Relaxed point defects in HgZnSn2Sb4 (I-4)

Each is one defect in a periodic cell, named by the atoms that it adds and removes. Nearby atoms may have rearranged, and its site needn't be the most stable one. Unless it was free, the lattice is the bulk crystal's, which may come from another functional.

One Zn vacancy (Hg6Sb24Sn12Zn5), relaxed in r2SCAN+rVV10:
47
Lattice="3.197 -9.591 -6.3889 -9.591 3.197 -6.3889 25.5761 -6.394 0" pbc="T T T"
Hg -6.284 -6.254 -12.64
Sb 4.937 -8.053 -11.164
Sb 14.319 -11.133 -11.127
Sb -5.009 -4.496 -10.892
Zn 6.378 -9.629 -9.586
Zn 12.805 -9.579 -9.609
Sn -3.24 -6.351 -9.627
Sn 3.223 -6.397 -9.589
Sn 9.583 -6.397 -9.61
Sb 17.868 -10.982 -8.266
Sb -5.088 -1.812 -8.265
Sb 11.259 -11.094 -8.064
Sb 1.558 -8.086 -8.003
Sb 7.918 -8.102 -8.047
Sb 14.354 -8.102 -8.035
Sb -1.555 -4.69 -8.02
Sb 4.858 -4.687 -8.004
Sb 11.258 -4.702 -8.045
Hg 16.124 -9.705 -6.513
Hg -3.335 -3.091 -6.517
Sn 19.119 -12.76 -6.429
Hg 9.602 -9.594 -6.396
Sn 6.35 -6.451 -6.356
Sn 12.81 -6.395 -6.391
Hg 9.593 -3.196 -6.386
Sn -6.357 -0.033 -6.436
Sn 0 -0.004 -6.395
Sn 0.048 -6.333 -6.346
Hg 3.089 -3.341 -6.258
Sb 20.881 -11.253 -4.783
Sb 17.469 -7.927 -4.773
Sb 4.687 -1.564 -4.75
Sb -1.74 -1.54 -4.777
Sb 11.097 -7.918 -4.731
Sb 8.077 -4.866 -4.746
Sb 14.493 -4.827 -4.736
Sb -4.702 1.538 -4.739
Sb 1.805 -5.062 -4.486
Zn 9.575 -6.388 -3.181
Zn 15.978 -6.39 -3.194
Sn 0.018 -3.206 -3.238
Sn 6.352 -3.245 -3.159
Zn -3.182 0.016 -3.183
Sn 12.822 -3.176 -3.123
Sb 11.146 -4.937 -1.607
Sb 17.522 -4.881 -1.646
Sb 1.627 -1.474 -1.604
